Relaxed structures from a DFT study of interstitial H in amorphous In-Ga-Zn oxide (In:Ga:Zn = 3:1:2)

They can include metastable forms and reference structures, such as a clean host or a free molecule. Learned potentials proposed many of the starting structures, and made any amorphous part.

A periodic cell (Ga12HIn36O96Zn24, charge +1), relaxed in HSE06:
169
Lattice="12.8724 0 0 0 12.8724 0 0 0 12.8724" pbc="T T T"
O 0.636 3.007 0.092
O 8.334 9.352 0.055
O 4.728 2.245 0.191
O 8.906 5.123 0.233
In 1.741 7.532 0.424
Zn 8.068 11.296 0.444
O 3.873 10.576 0.537
In 11.569 11.846 0.524
In 2.4 11.924 0.531
Zn 2.289 2.05 0.688
Ga 11.878 2.408 0.908
O 11.917 5.011 1.087
Ga 7.173 5.295 1.129
In 5.805 0.8 1.175
Zn 8.512 2.429 1.282
O 7.468 7.088 1.275
Ga 11.925 8.616 1.387
O 12.141 0.641 1.542
Ga 0.864 4.494 1.535
Ga 4.944 7.427 1.451
In 4.656 3.911 1.567
O 10.399 7.598 1.566
O 2.618 3.673 1.817
Zn 10.148 4.972 1.774
O 3.17 7.282 1.809
O 10.259 2.884 1.985
O 7.127 3.685 1.956
In 7.558 9.002 2.047
O 2.291 0.532 2.062
O 0.721 8.414 2.148
O 11.542 10.305 2.079
O 7.179 11.011 2.076
O 5.44 5.759 2.216
Zn 4.718 10.583 2.242
O 7.538 1.1 2.323
O 12.834 2.896 2.631
O 5.553 8.768 2.574
O 5.044 12.486 2.724
O 4.959 2.382 3.024
O 1.123 5.437 3.197
O 9.142 5.491 3.307
In 0.523 0.85 3.36
In 2.233 8.109 3.498
Ga 11.21 2.925 3.557
O 3.386 9.956 3.626
In 7.126 12.381 3.632
In 3.672 0.905 3.681
In 9.871 7.363 3.66
In 6.895 2.7 3.777
O 8.673 9.006 3.789
Zn 2.34 3.998 4.08
In 12.35 10.04 4.102
O 0.784 11.776 4.109
Zn 5.578 5.845 4.204
O 11.722 7.773 4.378
O 11.575 1.421 4.625
O 2.087 1.984 4.635
O 8.922 11.864 4.606
In 5.04 8.959 4.69
O 8.899 2.683 4.793
O 11.261 4.275 4.843
O 4.046 4.723 4.776
In 12.79 5.887 4.806
O 3.603 7.371 4.848
O 6.418 10.682 4.873
O 6.756 4.37 5.117
O 6.363 7.399 5.08
O 1.093 9.059 5.101
Ga 8.232 10.241 5.054
O 6.712 0.978 5.154
Zn 10.565 12.669 5.186
In 8.868 4.768 5.263
In 2.36 10.863 5.253
O 3.589 12.661 5.498
O 9.306 6.785 5.781
O 11.471 11.051 5.797
O 1.674 5.043 5.866
Zn 5.132 3.849 6.15
Ga 3.238 6.038 6.075
Ga 8.105 1.63 6.159
Zn 5.245 11.709 6.165
In 10.917 2.713 6.334
O 4.14 10.066 6.306
O 9.751 0.953 6.689
In 2.612 1.338 6.708
In 7.602 7.536 6.681
O 12.671 6.553 6.821
O 8.438 9.623 6.784
Zn 10.844 7.178 6.856
O 4.468 2.349 7.07
O 9.431 3.999 7.244
In 0.741 8.477 7.189
Zn 10.241 10.286 7.216
O 0.445 0.762 7.295
O 1.526 10.604 7.271
O 4.499 5.384 7.375
O 2.624 7.435 7.475
O 12.298 3.675 7.615
Zn 4.153 8.723 7.636
O 7.356 2.26 7.739
Zn 0.935 5.068 7.68
O 11.489 8.893 7.663
In 12.717 11.706 7.766
O 6.214 12.028 7.804
O 6.138 8.427 7.948
O 1.903 2.869 8.079
O 7.437 5.858 8.098
In 5.59 1.127 8.288
O 3.359 0.331 8.525
Ga 0.13 2.143 8.466
Ga 7.689 3.965 8.498
O 10.791 11.724 8.464
Zn 9.734 0.607 8.577
Zn 5.696 6.568 8.584
In 7.079 10.302 8.583
O 10.295 6.53 8.66
H 2.381 2.655 8.902
In 10.812 4.468 8.962
In 2.855 11.232 8.978
O 10.976 2.053 9.125
In 3.94 4.453 9.181
O 1.905 5.308 9.404
O 3.529 9.28 9.384
O 0.509 8.21 9.471
O 6.032 3.885 9.562
In 2.467 7.359 9.708
In 11.181 8.162 9.673
O 8.78 9.746 9.665
Zn 8.665 6.342 9.766
O 0.898 11.396 9.753
O 8.917 4.286 9.933
O 4.433 6.399 10.037
O 8.662 12.794 9.966
O 0.462 1.979 10.283
O 5.477 1.14 10.361
O 3.189 3.078 10.537
O 6.115 10.253 10.54
In 10.076 11.316 10.498
Zn 3.457 1.034 10.575
O 12.182 4.653 10.553
Ga 11.536 1.714 10.856
O 11.362 9.797 10.915
O 3.736 11.64 10.873
Zn 5.649 12.124 11.005
In 1.266 3.924 11.076
O 7.541 7.159 11.051
In 0.547 9.696 11.117
Zn 0.779 12.82 11.077
Zn 7.562 9.129 11.15
O 10.403 6.922 11.263
O 11.71 12.818 11.29
In 5.929 2.975 11.453
Zn 5.736 6.473 11.527
In 4.23 9.611 11.511
O 2.328 8.55 11.585
Zn 8.312 0.615 11.675
Zn 9.217 3.748 11.77
O 2.267 0.691 12.109
O 10.745 2.552 12.24
In 12.045 5.997 12.155
O 7.851 2.381 12.252
O 6.726 12.575 12.543
O 5.873 4.822 12.61
O 5.082 7.967 12.573
O 12.643 8.047 12.603
O 9.636 12.026 12.572
O 1.309 5.563 12.652
O 0.614 11.14 12.703
In 9.046 7.321 12.758

A periodic cell (Ga12HIn36O96Zn24, charge -1), relaxed in r2SCAN:
169
Lattice="12.8724 0 0 0 12.8724 0 0 0 12.8724" pbc="T T T"
O 8.314 9.37 0.023
O 0.67 3.014 0.166
O 4.554 2.096 0.254
O 8.907 5.136 0.293
In 2.488 11.95 0.343
In 1.796 7.524 0.437
Zn 8.129 11.379 0.37
O 3.947 10.578 0.497
In 11.64 11.8 0.535
Zn 2.417 2.075 0.651
Ga 11.869 2.388 0.936
Zn 8.489 2.394 1.094
In 5.807 0.764 1.196
O 12.013 5.199 1.153
O 7.446 7.173 1.344
Ga 5.08 7.447 1.432
Ga 11.946 8.591 1.406
O 12.163 0.628 1.539
In 4.736 3.946 1.52
Ga 0.879 4.482 1.579
O 10.37 7.642 1.553
Zn 10.265 4.898 1.695
O 7.082 3.651 1.787
Ga 7.503 5.413 1.826
O 3.281 7.318 1.795
O 10.202 2.872 1.928
O 2.654 3.692 1.898
O 2.314 0.514 1.98
In 7.632 9.123 2.048
O 0.762 8.4 2.134
O 11.585 10.286 2.113
O 7.415 11.13 2.094
O 7.601 1.083 2.255
O 5.538 5.8 2.257
Zn 4.617 10.562 2.262
O 5.605 8.851 2.559
O 12.703 2.951 2.674
O 5.108 12.406 2.767
O 5.024 2.318 2.953
O 9.006 5.497 3.11
O 1.219 5.546 3.183
In 0.527 0.91 3.327
In 2.221 7.974 3.515
In 3.687 0.874 3.588
In 9.869 7.345 3.631
O 3.353 9.896 3.631
In 6.988 2.665 3.675
Ga 10.919 2.853 3.655
In 7.212 12.422 3.689
O 8.692 8.993 3.835
Zn 2.421 4.002 4.021
In 12.362 10.067 4.12
O 0.804 11.809 4.089
Zn 5.422 5.953 4.211
O 11.727 7.761 4.318
O 9.084 2.726 4.54
O 11.628 1.371 4.615
O 2.153 1.997 4.583
O 6.778 4.537 4.6
In 5.048 8.974 4.681
O 8.969 11.808 4.679
O 4.077 4.623 4.843
In 12.774 5.849 4.768
O 3.685 7.275 4.81
O 11.252 4.296 4.867
O 6.432 10.696 4.888
O 6.393 7.444 5.086
O 1.096 9.036 5.106
Ga 8.228 10.205 5.107
O 6.92 1.093 5.179
In 8.847 4.712 5.211
In 2.345 10.877 5.236
Zn 10.533 12.709 5.256
O 3.659 12.662 5.459
O 9.305 6.693 5.738
O 1.653 5.039 5.83
O 11.515 11.107 5.846
Zn 5.514 3.936 6.107
Ga 3.261 5.956 6.077
Zn 5.234 11.658 6.178
Ga 8.164 1.884 6.319
O 4.087 10.043 6.301
In 11.396 2.511 6.496
In 2.978 1.512 6.591
O 9.82 1.086 6.685
In 7.593 7.489 6.732
O 7.723 3.697 6.753
O 12.659 6.592 6.776
O 8.458 9.584 6.831
O 4.894 2.293 6.935
Zn 10.816 7.111 6.87
H 10.128 3.899 7.215
In 0.698 8.52 7.205
Zn 10.245 10.344 7.224
O 1.461 10.702 7.231
O 0.165 1.024 7.286
O 4.572 5.36 7.332
O 2.613 7.395 7.432
Zn 4.168 8.669 7.619
O 11.4 8.867 7.635
Zn 0.928 5.21 7.654
O 12.529 3.71 7.823
O 6.136 11.892 7.838
In 12.659 11.876 7.764
O 2.336 2.957 7.932
O 6.111 8.443 7.969
O 7.409 5.943 8.192
O 7.682 1.768 8.26
In 5.718 1.019 8.351
O 3.366 0.352 8.486
Ga 0.719 2.321 8.48
O 10.7 11.805 8.466
Zn 9.453 0.727 8.633
Ga 7.518 3.803 8.597
Zn 5.647 6.548 8.64
In 7.155 10.271 8.636
O 10.279 6.451 8.654
In 2.831 11.227 8.915
In 3.771 4.27 8.983
In 10.839 4.377 9.032
O 10.654 2.17 9.26
O 3.491 9.269 9.334
O 1.844 5.272 9.396
O 0.502 8.219 9.416
O 5.872 3.736 9.455
In 10.938 8.251 9.649
In 2.452 7.312 9.679
O 8.859 9.555 9.702
O 0.86 11.456 9.688
Zn 8.609 6.315 9.755
O 8.826 4.286 9.892
O 8.448 12.504 9.93
O 4.357 6.335 10.013
O 0.487 2.064 10.268
O 5.42 1.045 10.421
Zn 3.342 1.123 10.417
O 6.1 10.226 10.545
In 10.102 11.372 10.534
O 12.175 4.649 10.639
O 3.299 3.133 10.712
Ga 11.505 1.805 10.814
O 11.388 9.831 10.895
O 3.6 11.55 10.899
Zn 0.736 12.846 11.039
O 7.476 7.08 11.091
In 0.556 9.671 11.051
Zn 5.481 12.036 11.088
O 11.703 0.032 11.234
In 1.308 3.96 11.152
Zn 7.498 9.056 11.175
Zn 7.808 0.734 11.267
O 10.364 6.948 11.259
In 5.542 3.003 11.43
Zn 5.651 6.366 11.544
In 4.222 9.525 11.465
O 2.33 8.513 11.561
Zn 9.098 3.77 11.762
O 2.232 0.747 11.998
O 7.681 2.401 12.118
In 12.056 6.068 12.139
O 10.747 2.628 12.261
O 5.408 4.746 12.526
O 5.148 7.964 12.541
O 6.673 12.524 12.528
O 1.353 5.577 12.642
O 12.668 8.083 12.602
O 0.655 11.14 12.629
O 9.77 11.912 12.584
In 8.978 7.288 12.752

A periodic cell (Ga12HIn36O96Zn24, charge -1), relaxed in HSE06:
169
Lattice="12.8724 0 0 0 12.8724 0 0 0 12.8724" pbc="T T T"
O 8.282 9.354 0.024
O 4.584 2.092 0.249
O 0.666 3.009 0.168
O 8.906 5.146 0.296
In 2.478 11.956 0.343
In 1.795 7.502 0.429
Zn 8.136 11.368 0.366
O 3.925 10.588 0.499
Zn 2.421 2.07 0.649
In 11.654 11.794 0.552
Ga 11.868 2.379 0.946
Zn 8.483 2.416 1.112
In 5.82 0.768 1.193
O 12.009 5.175 1.156
O 7.452 7.179 1.341
Ga 5.068 7.453 1.43
Ga 11.957 8.574 1.425
In 4.747 3.943 1.509
O 12.156 0.617 1.55
Ga 0.88 4.458 1.578
O 10.372 7.647 1.551
Zn 10.257 4.893 1.699
O 7.082 3.667 1.809
Ga 7.509 5.425 1.818
O 3.273 7.346 1.795
O 10.206 2.873 1.941
O 2.675 3.686 1.868
O 2.314 0.506 1.983
In 7.619 9.122 2.044
O 0.766 8.327 2.127
O 11.633 10.274 2.139
O 7.428 11.128 2.097
O 5.535 5.806 2.243
O 7.594 1.092 2.256
Zn 4.622 10.579 2.254
O 5.598 8.857 2.554
O 12.701 2.918 2.675
O 5.118 12.425 2.756
O 5.022 2.328 2.955
O 9 5.511 3.114
O 1.2 5.468 3.186
In 0.526 0.915 3.334
In 2.239 8.051 3.503
In 3.691 0.881 3.575
In 9.871 7.348 3.626
O 3.357 9.932 3.636
In 6.979 2.666 3.68
Ga 10.921 2.847 3.666
In 7.227 12.426 3.679
O 8.677 8.977 3.822
Zn 2.422 4.001 4.017
In 12.357 10.117 4.142
O 0.805 11.836 4.115
Zn 5.432 5.949 4.198
O 11.727 7.713 4.311
O 9.08 2.743 4.542
O 11.625 1.373 4.63
O 2.172 1.992 4.586
O 6.765 4.518 4.627
In 5.045 8.984 4.675
O 8.973 11.799 4.656
O 4.072 4.654 4.837
In 12.777 5.833 4.757
O 3.654 7.312 4.811
O 11.264 4.284 4.867
O 6.436 10.7 4.873
O 6.365 7.45 5.09
O 1.08 9.075 5.088
Ga 8.231 10.203 5.089
O 6.945 1.098 5.167
In 8.832 4.717 5.204
In 2.344 10.899 5.247
Zn 10.519 12.708 5.28
O 3.66 12.674 5.447
O 9.291 6.686 5.736
O 1.657 5.051 5.834
O 11.498 11.097 5.856
Zn 5.478 3.938 6.111
Ga 3.252 5.974 6.062
Zn 5.238 11.662 6.162
Ga 8.169 1.902 6.318
O 4.084 10.056 6.28
In 11.397 2.515 6.497
In 2.998 1.51 6.591
O 9.817 1.099 6.691
In 7.583 7.505 6.713
O 7.764 3.71 6.77
O 12.669 6.596 6.758
O 8.451 9.57 6.805
O 4.91 2.27 6.927
Zn 10.816 7.087 6.856
H 10.151 3.876 7.22
In 0.699 8.516 7.176
O 1.45 10.702 7.237
O 0.139 1.013 7.311
O 4.542 5.359 7.334
Zn 10.235 10.307 7.27
O 2.597 7.414 7.432
Zn 0.923 5.21 7.649
Zn 4.138 8.7 7.614
O 11.416 8.839 7.628
O 12.538 3.7 7.826
O 6.136 11.896 7.83
In 12.652 11.868 7.774
O 2.348 2.932 7.939
O 6.082 8.451 7.941
O 7.421 5.988 8.178
O 7.669 1.775 8.253
In 5.724 1.012 8.351
O 3.363 0.338 8.483
Ga 0.722 2.312 8.48
O 10.708 11.791 8.469
Zn 9.471 0.741 8.638
Ga 7.524 3.785 8.604
Zn 5.646 6.545 8.616
In 7.095 10.253 8.626
O 10.324 6.423 8.66
In 2.813 11.235 8.936
In 3.759 4.285 8.994
In 10.852 4.355 9.045
O 10.659 2.183 9.29
O 3.463 9.282 9.335
O 1.849 5.28 9.397
O 0.507 8.202 9.419
O 5.871 3.752 9.455
In 11.115 8.143 9.64
Zn 8.624 6.326 9.737
In 2.46 7.316 9.67
O 8.783 9.633 9.689
O 0.856 11.449 9.699
O 8.829 4.293 9.882
O 4.36 6.348 10
O 8.509 12.57 9.972
O 0.485 2.071 10.268
Zn 3.345 1.134 10.415
O 5.422 1.052 10.412
O 6.059 10.218 10.549
In 10.085 11.324 10.521
O 12.185 4.669 10.644
O 3.29 3.145 10.71
Ga 11.507 1.796 10.833
O 11.403 9.797 10.806
O 3.594 11.548 10.905
Zn 0.726 12.846 11.044
O 7.491 7.083 11.088
In 0.556 9.675 11.069
Zn 5.478 12.037 11.095
In 1.297 3.963 11.153
Zn 7.49 9.063 11.159
O 11.702 0.033 11.262
Zn 7.806 0.762 11.288
O 10.383 6.946 11.27
In 5.54 3.012 11.423
Zn 5.654 6.372 11.541
In 4.202 9.529 11.475
O 2.317 8.506 11.559
Zn 9.095 3.782 11.757
O 2.235 0.74 11.997
O 7.676 2.43 12.132
In 12.051 6.056 12.168
O 10.75 2.63 12.272
O 5.402 4.742 12.518
O 5.123 7.96 12.54
O 6.683 12.53 12.531
O 1.343 5.569 12.646
O 12.665 8.079 12.607
O 0.654 11.133 12.641
O 9.814 11.791 12.586
In 8.98 7.299 12.745

A periodic cell (Ga12HIn36O96Zn24, charge -1), relaxed in r2SCAN:
169
Lattice="12.8724 0 0 0 12.8724 0 0 0 12.8724" pbc="T T T"
O 0.649 3.019 0.148
O 8.369 9.376 0.081
O 8.875 5.114 0.179
O 4.599 2.208 0.295
In 2.48 11.917 0.305
In 1.755 7.57 0.459
Zn 8.132 11.348 0.494
In 11.562 11.799 0.475
Zn 2.367 2.069 0.649
O 3.901 10.522 0.585
Ga 11.839 2.393 0.868
O 11.911 5.123 1.069
Ga 7.144 5.285 1.077
In 5.786 0.782 1.208
Zn 8.474 2.396 1.181
O 7.449 7.082 1.262
O 12.172 0.622 1.431
Ga 11.909 8.607 1.422
Ga 4.964 7.42 1.5
O 10.348 7.634 1.537
Ga 0.795 4.483 1.568
In 4.648 3.899 1.686
Zn 10.152 4.925 1.699
O 3.185 7.256 1.85
O 10.209 2.854 1.866
O 2.588 3.66 1.911
O 7.087 3.659 1.885
O 2.336 0.503 1.959
O 0.763 8.548 2.131
In 7.618 8.999 2.063
O 11.509 10.319 2.057
O 7.299 11.019 2.136
O 7.577 1.051 2.266
O 5.474 5.758 2.255
Zn 4.685 10.555 2.308
O 12.683 2.913 2.639
O 5.601 8.766 2.61
O 5.101 12.424 2.784
O 5.021 2.301 3.05
In 0.529 0.842 3.226
O 1.106 5.497 3.17
O 9.227 5.458 3.259
In 2.215 8.048 3.538
In 3.659 0.846 3.624
Ga 10.935 2.802 3.595
In 7.011 2.666 3.727
In 9.91 7.341 3.688
O 3.406 9.897 3.667
In 7.192 12.407 3.698
O 8.645 8.93 3.862
Zn 2.348 3.994 4.028
O 0.837 11.761 4.039
In 12.408 10.022 4.056
Zn 5.713 5.848 4.233
O 11.828 7.796 4.162
O 9.127 2.659 4.439
O 11.63 1.223 4.471
O 2.12 1.975 4.601
O 8.979 11.746 4.584
O 4.11 4.661 4.692
In 5.106 8.918 4.741
In 12.729 5.848 4.791
O 3.695 7.326 4.801
O 6.415 10.699 4.916
O 11.343 4.091 4.984
O 6.848 4.344 5.019
O 1.115 9.028 5.15
Ga 8.208 10.184 5.106
O 7.027 1.095 5.198
In 9.025 4.704 5.207
O 6.454 7.369 5.215
Zn 10.559 12.575 5.161
In 2.364 10.843 5.258
O 3.637 12.617 5.476
O 1.688 5.099 5.771
O 9.482 6.692 5.781
O 11.556 11.021 5.803
Ga 3.305 5.981 5.975
Zn 5.239 3.802 6.061
Ga 8.38 1.926 6.201
Zn 5.225 11.653 6.222
In 11.565 2.275 6.347
O 4.123 10.011 6.335
O 9.948 0.985 6.64
In 2.884 1.407 6.63
O 12.637 6.579 6.802
In 7.782 7.444 6.842
O 4.831 2.147 6.859
O 8.434 9.677 6.857
O 8.906 3.647 6.99
Zn 10.282 10.29 7.157
O 0.293 0.995 7.27
O 4.455 5.261 7.291
Zn 10.794 6.9 7.265
In 0.67 8.536 7.254
O 1.497 10.704 7.254
O 12.746 3.672 7.403
O 2.606 7.357 7.448
H 12.025 4.317 7.645
Zn 1.136 5.39 7.632
Zn 4.159 8.648 7.641
O 11.424 8.857 7.775
In 12.682 11.832 7.781
O 6.066 11.908 7.915
O 7.614 1.871 8.028
O 2.385 2.958 7.955
O 6.133 8.352 7.987
O 7.227 5.64 8.052
In 5.723 1.072 8.392
O 10.726 11.779 8.408
O 3.267 0.344 8.543
Ga 0.766 2.34 8.473
Ga 7.59 3.789 8.456
Zn 5.556 6.474 8.468
O 9.262 7.34 8.461
Zn 9.476 0.941 8.585
In 7.054 10.222 8.612
In 3.787 4.237 9.039
In 2.823 11.211 8.988
O 10.8 2.344 9.075
In 10.694 4.637 9.149
O 5.875 3.579 9.403
O 1.854 5.277 9.423
O 0.623 8.254 9.413
O 3.553 9.27 9.37
Zn 8.279 6.262 9.731
In 2.492 7.335 9.719
In 10.48 8.533 9.698
O 0.831 11.435 9.707
O 8.743 9.875 9.843
O 8.561 12.851 9.942
O 8.715 4.309 9.951
O 4.388 6.287 9.99
O 0.53 2.118 10.237
O 5.326 1.048 10.444
Zn 3.302 1.177 10.438
In 10.111 11.566 10.468
O 6.041 10.252 10.573
Ga 11.544 1.917 10.695
O 12.177 4.597 10.704
O 3.328 3.199 10.82
In 0.463 9.634 11.027
O 11.279 9.936 11.008
O 3.568 11.547 10.995
O 11.671 0.124 11.131
O 10.343 6.929 11.114
O 7.426 7.201 11.13
Zn 5.489 12.081 11.088
Zn 0.703 12.814 11.071
In 1.322 4.004 11.19
Zn 7.457 9.182 11.274
In 5.648 2.988 11.446
Zn 5.621 6.447 11.501
In 4.197 9.544 11.534
Zn 8.112 0.641 11.618
O 2.304 8.54 11.593
Zn 9.121 3.684 11.744
O 2.201 0.762 12.007
In 12.037 6.094 12.11
O 7.68 2.39 12.217
O 10.722 2.589 12.177
O 5.795 4.821 12.601
O 5.034 7.922 12.604
O 12.62 8.089 12.61
O 0.603 11.174 12.575
O 9.635 12.135 12.57
O 6.663 12.506 12.573
O 1.333 5.607 12.692
In 9.026 7.3 12.716

A periodic cell (Ga12HIn36O96Zn24, charge -1), relaxed in HSE06:
169
Lattice="12.8724 0 0 0 12.8724 0 0 0 12.8724" pbc="T T T"
O 0.638 3.017 0.143
O 8.34 9.358 0.091
O 8.867 5.114 0.183
O 4.643 2.196 0.288
In 2.467 11.917 0.299
In 1.755 7.551 0.455
Zn 8.149 11.331 0.486
In 11.572 11.761 0.521
Zn 2.349 2.06 0.646
O 3.888 10.54 0.583
Ga 11.836 2.372 0.868
O 11.916 5.135 1.067
Ga 7.131 5.283 1.064
In 5.807 0.77 1.198
Zn 8.468 2.414 1.192
O 7.449 7.073 1.282
O 12.174 0.6 1.428
Ga 4.953 7.418 1.502
O 10.341 7.634 1.545
Ga 11.919 8.57 1.455
Ga 0.789 4.465 1.557
In 4.655 3.88 1.675
Zn 10.155 4.923 1.692
O 10.214 2.851 1.867
O 2.604 3.651 1.877
O 7.085 3.67 1.897
O 3.178 7.283 1.855
O 2.33 0.492 1.96
O 0.776 8.503 2.127
In 7.601 8.997 2.068
O 11.542 10.291 2.087
O 7.319 11.019 2.138
O 5.453 5.75 2.239
O 7.57 1.057 2.266
Zn 4.679 10.566 2.304
O 12.678 2.874 2.63
O 5.59 8.768 2.609
O 5.109 12.44 2.767
O 5.016 2.308 3.058
In 0.524 0.83 3.223
O 1.085 5.42 3.176
O 9.278 5.459 3.279
In 2.236 8.112 3.534
In 3.661 0.848 3.61
Ga 10.934 2.794 3.594
In 7.004 2.664 3.727
In 9.909 7.346 3.702
O 3.41 9.927 3.679
In 7.202 12.408 3.689
O 8.632 8.918 3.857
Zn 2.349 3.992 4.028
O 0.837 11.764 4.049
O 11.833 7.78 4.136
In 12.405 10.03 4.08
Zn 5.714 5.843 4.222
O 9.125 2.668 4.433
O 11.627 1.21 4.466
O 2.143 1.966 4.606
O 8.969 11.741 4.58
O 4.104 4.681 4.703
In 5.104 8.92 4.741
In 12.735 5.841 4.784
O 3.674 7.352 4.807
O 6.413 10.698 4.9
O 11.358 4.068 4.985
O 6.841 4.339 5.002
O 1.111 9.051 5.149
Ga 8.2 10.181 5.096
O 7.046 1.098 5.185
In 9.019 4.702 5.2
O 6.436 7.373 5.224
Zn 10.542 12.571 5.181
In 2.359 10.86 5.272
O 3.643 12.624 5.464
O 1.688 5.116 5.776
O 9.465 6.682 5.789
O 11.537 11.004 5.789
Ga 3.299 5.993 5.97
Zn 5.23 3.815 6.066
Ga 8.382 1.938 6.197
Zn 5.232 11.646 6.217
In 11.594 2.261 6.324
O 4.121 10.017 6.321
O 9.957 1.015 6.643
In 2.926 1.405 6.629
O 12.638 6.597 6.773
In 7.773 7.443 6.843
O 8.427 9.675 6.844
O 4.86 2.14 6.869
O 8.854 3.656 6.971
Zn 10.291 10.261 7.16
O 0.271 0.987 7.289
O 4.433 5.261 7.299
Zn 10.781 6.861 7.288
In 0.658 8.534 7.256
O 1.484 10.711 7.26
O 12.757 3.656 7.385
O 2.601 7.371 7.451
H 12.043 4.299 7.611
Zn 1.124 5.418 7.629
Zn 4.143 8.675 7.645
O 11.422 8.829 7.794
In 12.688 11.833 7.808
O 6.087 11.901 7.909
O 7.617 1.878 8.04
O 2.405 2.933 7.956
O 6.122 8.358 7.98
O 7.218 5.649 8.058
In 5.748 1.057 8.388
O 10.745 11.752 8.4
O 3.261 0.325 8.537
Ga 0.778 2.34 8.461
Ga 7.589 3.802 8.464
Zn 5.545 6.474 8.46
O 9.227 7.372 8.467
Zn 9.478 0.996 8.593
In 7.05 10.207 8.612
In 3.777 4.244 9.048
In 2.809 11.213 9.009
O 10.802 2.384 9.087
In 10.716 4.653 9.142
O 5.874 3.6 9.42
O 1.856 5.283 9.418
O 0.652 8.269 9.406
O 3.543 9.284 9.378
Zn 8.278 6.266 9.733
In 2.496 7.342 9.71
In 10.445 8.538 9.7
O 0.834 11.426 9.72
O 8.73 9.896 9.846
O 8.729 4.32 9.942
O 8.616 0.003 9.958
O 4.378 6.299 9.987
O 0.534 2.151 10.225
O 5.333 1.048 10.426
Zn 3.306 1.19 10.432
In 10.144 11.578 10.463
O 6.028 10.24 10.573
Ga 11.557 1.942 10.69
O 12.177 4.623 10.716
O 3.317 3.207 10.818
In 0.456 9.617 11.029
O 11.287 9.93 10.971
O 3.571 11.542 11.001
O 11.67 0.15 11.089
O 10.336 6.958 11.14
O 7.423 7.192 11.143
Zn 5.489 12.075 11.086
Zn 0.687 12.804 11.086
In 1.312 4.018 11.188
Zn 7.45 9.171 11.268
In 5.661 2.986 11.441
Zn 5.609 6.45 11.506
In 4.184 9.546 11.542
Zn 8.116 0.645 11.617
O 2.298 8.534 11.599
Zn 9.128 3.692 11.735
O 2.201 0.751 12.002
In 12.027 6.103 12.118
O 7.69 2.395 12.215
O 10.732 2.592 12.178
O 5.794 4.813 12.595
O 5.018 7.923 12.609
O 12.62 8.082 12.624
O 0.593 11.17 12.577
O 9.685 12.083 12.582
O 6.683 12.502 12.565
O 1.332 5.601 12.693
In 9.015 7.298 12.734
